Relaxed point defects in Ga2AsP (P-4m2)

Each is one defect in a periodic cell, named by the atoms that it adds and removes. Nearby atoms may have rearranged, and its site needn't be the most stable one. Unless it was free, the lattice is the bulk crystal's, which may come from another functional.

One interstitial Ni atom (As24Ga48NiP24, charge +1, atomic moments summing to 0.8 μB), relaxed in r2SCAN:
97
Lattice="0 7.8574 -11.118 7.8574 11.7861 0 7.8574 -11.7861 0" pbc="T T T"
As 11.788 3.921 -11.116
As 11.769 7.853 -11.102
As 11.783 11.785 -11.112
Ga 7.803 -1.9 -9.659
Ga 3.931 1.967 -9.681
Ga 7.856 1.959 -9.675
Ga 11.788 1.959 -9.678
Ga 3.97 5.872 -9.699
Ga 7.866 5.889 -9.686
Ga 11.77 5.881 -9.682
Ga 3.968 9.845 -9.698
Ga 7.866 9.825 -9.686
Ga 11.768 9.825 -9.68
Ga 7.856 13.756 -9.675
Ga 7.812 17.614 -9.65
Ni 1.345 7.861 -9.207
P 9.852 -1.933 -8.365
P 2.002 5.864 -8.359
P 5.865 -1.957 -8.326
P 9.822 1.945 -8.337
P 5.893 1.963 -8.339
P 5.912 5.894 -8.342
P 9.819 5.887 -8.336
P 13.724 5.882 -8.326
P 5.912 9.821 -8.341
P 9.818 9.822 -8.333
P 5.892 13.753 -8.339
P 9.823 13.764 -8.34
Ga 5.884 0.012 -6.992
Ga 5.898 3.93 -7.007
Ga 9.814 3.922 -6.997
Ga 13.737 3.917 -6.989
Ga 5.913 7.858 -7.011
Ga 9.825 7.857 -6.994
Ga 13.752 7.856 -7.001
Ga 5.896 11.787 -7.005
Ga 9.816 11.792 -6.996
Ga 9.819 -3.937 -6.879
Ga 9.805 0.017 -6.941
Ga 1.946 3.904 -6.945
As 3.925 0.004 -5.562
As 11.797 -0.003 -5.556
As 3.939 3.932 -5.562
As 7.854 3.927 -5.561
As 11.777 3.919 -5.557
As 3.96 7.858 -5.552
As 7.861 7.858 -5.556
As 11.792 7.852 -5.561
As 7.852 11.789 -5.56
As 7.831 -3.932 -5.524
As 7.838 -0.005 -5.541
As 15.694 3.928 -5.545
Ga 7.847 -5.906 -4.099
Ga 3.944 -1.965 -4.134
Ga 7.854 -1.958 -4.096
Ga 11.786 -1.957 -4.114
Ga 3.942 1.966 -4.127
Ga 7.859 1.975 -4.117
Ga 11.78 1.962 -4.119
Ga 3.932 5.883 -4.115
Ga 7.862 5.892 -4.124
Ga 11.783 5.889 -4.127
Ga 7.864 9.825 -4.124
Ga 7.855 13.741 -4.114
P 5.883 -5.899 -2.775
P 9.823 -5.895 -2.781
P 5.892 -1.967 -2.772
P 9.827 -1.967 -2.775
P 1.976 1.979 -2.799
P 5.9 1.967 -2.778
P 9.822 1.961 -2.777
P 13.748 1.96 -2.772
P 5.901 5.894 -2.785
P 9.824 5.89 -2.78
P 5.899 9.816 -2.781
P 9.836 9.815 -2.799
Ga 1.999 0.004 -1.488
Ga 5.901 -3.934 -1.441
Ga 9.825 -3.932 -1.438
Ga 5.901 0.002 -1.445
Ga 9.817 0 -1.441
Ga 13.689 -0.01 -1.449
Ga 1.981 3.926 -1.444
Ga 5.91 3.935 -1.446
Ga 9.825 3.93 -1.439
Ga 13.736 3.928 -1.439
Ga 5.887 7.854 -1.443
Ga 9.834 7.861 -1.45
As 7.875 11.791 -0.059
As 7.859 -7.852 -0.024
As 3.937 -3.941 -0.014
As 7.865 -3.939 -0.001
As 3.933 0.002 -0.001
As 7.859 -0.002 0
As 3.945 3.94 -0.017
As 7.866 3.936 0
As 7.861 7.855 -0.021
